Relaxed structures from a DFT study of one Bi atom on free-standing pristine monolayer 1H-MoSe2

They can include metastable forms and reference structures, such as a clean host or a free molecule. Learned potentials proposed many of the starting structures, and made any amorphous part.

A slab (BiMo27Se54, net moment 1 μB), relaxed in r2SCAN+rVV10:
82
Lattice="14.8664 8.5831 0 -14.8664 8.5831 0 0 0 17" pbc="T T F"
Se -3.31 3.83 5.55
Se 9.894 9.533 5.547
Se -1.651 0.952 5.584
Se -6.611 3.817 5.567
Se 0.004 3.827 5.557
Se 3.304 3.816 5.57
Se 6.608 3.816 5.569
Se -11.566 6.677 5.573
Se -8.262 6.677 5.569
Se -4.959 6.68 5.568
Se -1.653 6.676 5.571
Se 1.653 6.679 5.569
Se 4.955 6.677 5.569
Se 8.259 6.676 5.572
Se -13.204 9.534 5.552
Se -9.908 9.537 5.568
Se -6.608 9.538 5.571
Se -3.305 9.536 5.57
Se -0.001 9.536 5.57
Se 3.302 9.537 5.571
Se 6.601 9.537 5.568
Se -4.958 12.395 5.569
Se -1.653 12.397 5.572
Se 1.652 12.395 5.569
Se 4.952 12.399 5.569
Se -3.31 15.251 5.562
Se 0.005 15.252 5.559
Mo 0.038 1.921 7.211
Mo -8.263 4.77 7.226
Mo -4.956 4.772 7.223
Mo -1.655 4.76 7.221
Mo 1.651 4.773 7.225
Mo 4.957 4.77 7.227
Mo 8.26 4.767 7.229
Mo -13.224 7.636 7.227
Mo -9.912 7.632 7.228
Mo -6.61 7.63 7.228
Mo -3.307 7.63 7.227
Mo 0.001 7.629 7.228
Mo 3.304 7.63 7.228
Mo 6.605 7.631 7.227
Mo 9.916 7.638 7.224
Mo -11.563 10.486 7.224
Mo -8.26 10.493 7.228
Mo -4.956 10.49 7.229
Mo -1.653 10.488 7.228
Mo 1.65 10.489 7.229
Mo 4.953 10.493 7.228
Mo 8.258 10.488 7.222
Mo 11.521 10.51 7.198
Mo -3.311 13.35 7.227
Mo 0.005 13.352 7.226
Mo 3.301 13.35 7.229
Mo -1.649 16.176 7.222
Se -1.654 0.957 8.828
Se 1.65 0.958 8.89
Se -6.609 3.815 8.881
Se -3.311 3.808 8.881
Se 0.004 3.814 8.884
Se 3.304 3.815 8.882
Se 6.607 3.817 8.887
Se -11.568 6.68 8.885
Se -8.262 6.676 8.886
Se -4.958 6.675 8.885
Se -1.654 6.669 8.881
Se 1.652 6.677 8.886
Se 4.956 6.676 8.886
Se 8.263 6.681 8.883
Se -9.912 9.538 8.886
Se -6.609 9.537 8.886
Se -3.304 9.535 8.887
Se -0.002 9.535 8.887
Se 3.303 9.537 8.886
Se 6.607 9.539 8.884
Se 9.915 9.545 8.884
Se -4.958 12.395 8.888
Se -1.653 12.397 8.884
Se 1.652 12.396 8.888
Se 4.954 12.4 8.886
Se -3.306 15.254 8.888
Se 0 15.255 8.891
Bi 13.227 9.479 11.453

A slab (BiMo27Se54, net moment 1 μB), relaxed in r2SCAN+rVV10:
82
Lattice="14.8664 8.5831 0 -14.8664 8.5831 0 0 0 17" pbc="T T F"
Se -1.652 0.953 5.347
Se 1.649 0.953 5.347
Se -6.61 3.816 5.342
Se -3.305 3.817 5.341
Se -0.001 3.812 5.347
Se 3.303 3.817 5.342
Se 6.608 3.816 5.343
Se -11.567 6.678 5.347
Se -8.262 6.677 5.344
Se -4.958 6.677 5.342
Se -1.653 6.674 5.344
Se 1.65 6.674 5.344
Se 4.955 6.677 5.342
Se 8.26 6.677 5.344
Se 11.564 6.677 5.347
Se -9.91 9.536 5.341
Se -6.608 9.537 5.342
Se -3.305 9.536 5.342
Se -0.001 9.535 5.342
Se 3.302 9.536 5.342
Se 6.605 9.537 5.342
Se 9.908 9.536 5.341
Se -4.955 12.399 5.344
Se -1.655 12.396 5.341
Se 1.652 12.396 5.341
Se 4.952 12.399 5.344
Se -0.001 15.26 5.347
Mo -3.31 1.91 6.996
Mo -0.001 1.906 7.008
Mo 3.307 1.91 6.996
Mo -8.261 4.769 7.001
Mo -4.958 4.77 7
Mo -1.654 4.767 7.003
Mo 1.651 4.767 7.003
Mo 4.956 4.77 7
Mo 8.259 4.769 7.001
Mo -13.217 7.63 7.008
Mo -9.913 7.631 7.003
Mo -6.609 7.63 7.001
Mo -3.306 7.629 7.001
Mo -0.001 7.628 7.001
Mo 3.303 7.629 7.001
Mo 6.606 7.63 7.001
Mo 9.91 7.631 7.003
Mo 13.214 7.63 7.008
Mo -8.259 10.491 7
Mo -4.956 10.491 7.001
Mo -1.653 10.489 7
Mo 1.651 10.489 7
Mo 4.953 10.491 7.001
Mo 8.256 10.491 7
Mo -0.001 13.346 6.996
Mo -3.304 13.351 7.003
Mo 3.301 13.352 7.003
Se -1.659 0.957 8.662
Se 1.656 0.957 8.662
Se -6.609 3.815 8.658
Se -3.308 3.816 8.659
Se -0.001 3.816 8.664
Se 3.305 3.816 8.659
Se 6.607 3.815 8.658
Se -11.563 6.675 8.664
Se -8.26 6.676 8.659
Se -4.957 6.676 8.659
Se -1.654 6.676 8.659
Se 1.651 6.676 8.659
Se 4.955 6.676 8.659
Se 8.258 6.677 8.659
Se 11.561 6.675 8.664
Se -9.91 9.539 8.659
Se -6.608 9.537 8.659
Se -3.305 9.536 8.658
Se -0.001 9.536 8.658
Se 3.302 9.536 8.659
Se 6.605 9.537 8.659
Se 9.908 9.539 8.659
Se -4.956 12.397 8.659
Se -1.652 12.395 8.659
Se 1.65 12.395 8.659
Se 4.954 12.398 8.659
Se -0.001 15.253 8.662
Bi 0.001 0.004 11.659

A slab (BiMo27Se54, net moment 1 μB), relaxed in r2SCAN+rVV10:
82
Lattice="14.8664 8.5831 0 -14.8664 8.5831 0 0 0 17" pbc="T T F"
Se -1.652 0.954 5.285
Se 1.649 0.954 5.285
Se -6.609 3.815 5.283
Se -3.306 3.815 5.283
Se -0.001 3.813 5.284
Se 3.303 3.815 5.283
Se 6.607 3.815 5.283
Se -11.565 6.675 5.283
Se -8.261 6.676 5.284
Se -4.957 6.676 5.283
Se -1.654 6.675 5.283
Se 1.651 6.675 5.283
Se 4.955 6.676 5.283
Se 8.259 6.676 5.284
Se 11.562 6.675 5.283
Se -9.912 9.537 5.283
Se -6.609 9.537 5.283
Se -3.305 9.536 5.283
Se -0.001 9.536 5.284
Se 3.303 9.536 5.283
Se 6.606 9.537 5.283
Se 9.91 9.537 5.283
Se -4.956 12.398 5.283
Se -1.653 12.397 5.283
Se 1.651 12.397 5.283
Se 4.954 12.398 5.283
Se -0.001 15.258 5.283
Mo -3.306 1.909 6.941
Mo -0.001 1.907 6.945
Mo 3.304 1.909 6.941
Mo -8.261 4.768 6.941
Mo -4.958 4.769 6.941
Mo -1.655 4.769 6.941
Mo 1.653 4.769 6.941
Mo 4.955 4.769 6.941
Mo 8.259 4.768 6.941
Mo -9.913 7.63 6.942
Mo -6.609 7.63 6.941
Mo -3.305 7.629 6.941
Mo -0.001 7.628 6.942
Mo 3.303 7.63 6.941
Mo 6.607 7.63 6.941
Mo 9.911 7.63 6.942
Mo 13.214 7.628 6.941
Mo -8.26 10.491 6.941
Mo -4.957 10.49 6.941
Mo -1.653 10.49 6.941
Mo 1.651 10.49 6.941
Mo 4.954 10.49 6.941
Mo 8.258 10.491 6.941
Mo -3.305 13.351 6.941
Mo -0.001 13.35 6.941
Mo 3.302 13.351 6.941
Mo 1.65 16.211 6.941
Se 1.652 0.953 8.6
Se -6.609 3.815 8.599
Se -3.307 3.816 8.602
Se -0.001 3.817 8.6
Se 3.304 3.816 8.601
Se 6.607 3.815 8.599
Se -11.564 6.675 8.6
Se -8.261 6.676 8.599
Se -4.957 6.676 8.599
Se -1.653 6.676 8.6
Se 1.651 6.676 8.6
Se 4.955 6.676 8.599
Se 8.258 6.676 8.599
Se 11.562 6.675 8.6
Se -9.912 9.537 8.6
Se -6.609 9.537 8.599
Se -3.305 9.537 8.599
Se -0.001 9.536 8.599
Se 3.303 9.537 8.599
Se 6.606 9.537 8.599
Se 9.909 9.537 8.6
Se 13.212 9.536 8.6
Se -4.957 12.398 8.599
Se -1.653 12.397 8.599
Se 1.651 12.397 8.599
Se 4.954 12.398 8.599
Se -0.001 15.257 8.601
Bi 0.005 1.916 11.717

A slab (BiMo27Se54, net moment 1 μB), relaxed in r2SCAN+rVV10:
82
Lattice="14.8664 8.5831 0 -14.8664 8.5831 0 0 0 17" pbc="T T F"
Se -1.653 0.966 5.341
Se 1.651 0.961 5.347
Se -6.61 3.826 5.344
Se -3.305 3.826 5.342
Se -0.001 3.823 5.344
Se 3.303 3.823 5.344
Se 6.607 3.826 5.342
Se -11.565 6.685 5.347
Se -8.258 6.685 5.341
Se -4.955 6.686 5.342
Se -1.653 6.685 5.343
Se 1.651 6.684 5.343
Se 4.955 6.685 5.343
Se 8.257 6.687 5.342
Se 11.56 6.685 5.341
Se -9.911 9.549 5.341
Se -6.607 9.548 5.342
Se -3.303 9.548 5.344
Se -0.002 9.546 5.342
Se 3.304 9.546 5.342
Se 6.604 9.548 5.344
Se 9.908 9.548 5.342
Se -4.955 12.409 5.344
Se -1.65 12.41 5.347
Se 1.651 12.41 5.348
Se 4.952 12.41 5.348
Se 0 15.268 5.347
Mo -3.306 1.919 7
Mo -0.002 1.917 7.003
Mo 3.304 1.917 7.003
Mo -8.261 4.78 7.003
Mo -4.957 4.779 7.001
Mo -1.653 4.778 7.001
Mo 1.651 4.778 7.002
Mo 4.955 4.778 7.001
Mo 8.258 4.779 7.001
Mo -13.216 7.638 7.008
Mo -9.907 7.642 6.996
Mo -6.607 7.64 7
Mo -3.304 7.64 7.001
Mo -0.001 7.638 7.001
Mo 3.303 7.638 7.001
Mo 6.606 7.64 7.001
Mo 9.908 7.64 7
Mo 13.209 7.642 6.996
Mo -8.259 10.502 7
Mo -4.955 10.501 7.001
Mo -1.651 10.501 7.003
Mo 1.651 10.496 6.998
Mo 4.953 10.501 7.003
Mo 8.257 10.501 7.001
Mo -3.304 13.363 7.003
Mo 0 13.363 7.008
Mo 3.302 13.363 7.008
Se -1.656 0.965 8.659
Se 1.651 0.965 8.664
Se -6.608 3.826 8.659
Se -3.305 3.825 8.659
Se -0.002 3.825 8.66
Se 3.303 3.825 8.659
Se 6.607 3.825 8.659
Se -11.558 6.689 8.663
Se -8.258 6.688 8.659
Se -4.956 6.686 8.659
Se -1.653 6.685 8.659
Se 1.651 6.685 8.659
Se 4.955 6.685 8.659
Se 8.258 6.686 8.659
Se 11.56 6.688 8.659
Se -9.909 9.548 8.659
Se -6.607 9.548 8.658
Se -3.304 9.547 8.66
Se 0 9.544 8.66
Se 3.302 9.544 8.66
Se 6.606 9.547 8.66
Se 9.909 9.548 8.658
Se -4.957 12.409 8.659
Se -1.654 12.408 8.664
Se 1.651 12.403 8.663
Se 4.956 12.408 8.664
Se -0.006 15.272 8.663
Bi 1.653 14.333 11.659

A slab (BiMo27Se54, net moment 1 μB), relaxed in r2SCAN+rVV10:
82
Lattice="14.8664 8.5831 0 -14.8664 8.5831 0 0 0 17" pbc="T T F"
Se -0.535 14.943 6.447
Se 3.308 4.085 6.749
Se -8.028 6.544 6.748
Se 1.71 1.222 6.828
Se -3.267 3.77 6.848
Se 6.552 3.806 6.844
Se 0.005 3.9 6.826
Se -11.311 6.594 6.829
Se -4.888 6.617 6.834
Se 8.178 6.648 6.832
Se 11.371 6.594 6.829
Se -1.647 6.683 6.836
Se 1.625 6.779 6.833
Se 4.939 6.766 6.833
Se -6.643 9.494 6.844
Se -3.369 9.481 6.831
Se 6.616 9.54 6.836
Se 9.911 9.491 6.837
Se -0.041 9.558 6.836
Se 3.283 9.59 6.847
Se -5.063 12.335 6.833
Se -1.815 12.272 6.832
Se 8.333 12.324 6.835
Se 5.024 12.364 6.83
Se -9.975 9.5 6.904
Se 13.227 9.484 6.882
Se 1.615 12.428 6.876
Mo -0.032 2.04 8.502
Mo 3.305 2.379 8.503
Mo -8.15 4.709 8.503
Mo -4.909 4.718 8.503
Mo 8.184 4.743 8.504
Mo -1.637 4.79 8.503
Mo 1.656 4.897 8.503
Mo 4.94 4.877 8.503
Mo -9.507 7.393 8.503
Mo -6.525 7.562 8.503
Mo -3.296 7.597 8.503
Mo 9.8 7.589 8.503
Mo -0.025 7.672 8.502
Mo 3.283 7.696 8.502
Mo 6.582 7.655 8.503
Mo -11.764 8.469 8.503
Mo -5.014 10.437 8.503
Mo -1.743 10.412 8.503
Mo 8.283 10.447 8.503
Mo 11.561 10.44 8.502
Mo -8.273 10.482 8.504
Mo 1.606 10.512 8.502
Mo 4.979 10.494 8.503
Mo -0.218 13.238 8.501
Mo -3.443 13.271 8.503
Mo 3.384 13.261 8.502
Bi 0.857 15.774 8.498
Mo -1.864 16.066 8.502
Se -9.976 9.5 10.104
Se 13.228 9.484 10.122
Se 1.614 12.428 10.127
Se 1.708 1.219 10.176
Se -3.267 3.769 10.157
Se 6.552 3.806 10.163
Se 0.005 3.899 10.18
Se -11.314 6.593 10.175
Se -4.887 6.616 10.172
Se 8.178 6.648 10.174
Se 11.372 6.594 10.177
Se -1.647 6.684 10.17
Se 1.625 6.779 10.171
Se 4.939 6.767 10.173
Se -6.643 9.493 10.163
Se -3.369 9.481 10.175
Se 6.615 9.54 10.17
Se 9.912 9.491 10.168
Se -0.04 9.559 10.168
Se 3.283 9.591 10.157
Se -5.062 12.335 10.174
Se -1.813 12.274 10.173
Se 8.332 12.324 10.171
Se 5.023 12.364 10.176
Se 3.307 4.085 10.257
Se -8.028 6.544 10.257
Se -0.53 14.946 10.553

A slab (BiMo27Se54, net moment 1 μB), relaxed in r2SCAN+rVV10:
82
Lattice="14.8664 8.5831 0 -14.8664 8.5831 0 0 0 17" pbc="T T F"
Se 1.68 0.97 5.439
Bi 1.605 0.931 7.886
Se -3.318 3.826 8.24
Se 3.307 3.834 8.224
Se 6.609 3.816 8.242
Se -0.025 3.868 8.202
Se -8.254 6.67 8.241
Se -4.959 6.679 8.241
Se -1.662 6.693 8.239
Se 1.649 6.684 8.24
Se 4.958 6.681 8.237
Se 8.259 6.675 8.237
Se 11.558 6.674 8.229
Se -9.892 9.529 8.222
Se -6.601 9.537 8.237
Se -3.307 9.54 8.242
Se -0.002 9.537 8.241
Se 3.304 9.533 8.241
Se 6.608 9.533 8.242
Se 9.899 9.538 8.235
Se 13.177 9.554 8.211
Se -4.957 12.399 8.237
Se -1.656 12.389 8.234
Se 1.655 12.382 8.239
Se 4.965 12.381 8.24
Se 8.258 12.397 8.242
Se -0.002 15.222 8.212
Se 3.337 15.214 8.202
Mo -0.052 1.981 9.867
Mo -4.963 4.774 9.901
Mo -1.661 4.786 9.895
Mo 1.635 4.764 9.884
Mo 4.951 4.777 9.895
Mo 8.262 4.77 9.896
Mo -9.923 7.619 9.885
Mo -6.606 7.633 9.899
Mo -3.311 7.636 9.902
Mo -0.006 7.635 9.899
Mo 3.307 7.628 9.898
Mo 6.609 7.627 9.899
Mo 9.91 7.632 9.893
Mo 13.222 7.635 9.87
Mo -11.513 10.515 9.893
Mo -8.254 10.483 9.895
Mo -4.957 10.495 9.899
Mo -1.654 10.49 9.9
Mo 1.653 10.482 9.9
Mo 4.956 10.481 9.902
Mo 8.257 10.49 9.9
Mo 11.547 10.494 9.893
Mo -0.004 13.338 9.892
Mo 3.314 13.337 9.895
Mo 6.608 13.344 9.9
Mo -3.302 13.351 9.892
Mo 1.692 16.134 9.868
Se 1.643 0.95 11.438
Se -1.655 0.956 11.536
Se 6.605 3.814 11.549
Se -8.266 6.677 11.549
Se 1.649 6.67 11.548
Se 11.578 6.685 11.538
Se 0.001 15.257 11.536
Se -3.309 3.818 11.553
Se -0.013 3.837 11.558
Se 3.302 3.82 11.556
Se -4.961 6.68 11.561
Se -1.66 6.686 11.559
Se 4.957 6.676 11.558
Se 8.265 6.675 11.556
Se -9.906 9.533 11.558
Se -6.606 9.539 11.558
Se -3.307 9.542 11.559
Se -0.002 9.537 11.56
Se 3.303 9.53 11.56
Se 6.609 9.532 11.56
Se 9.909 9.535 11.556
Se -4.953 12.404 11.555
Se -1.654 12.399 11.555
Se 1.651 12.393 11.552
Se 4.959 12.387 11.56
Se 8.257 12.397 11.561
Se 3.316 15.237 11.559
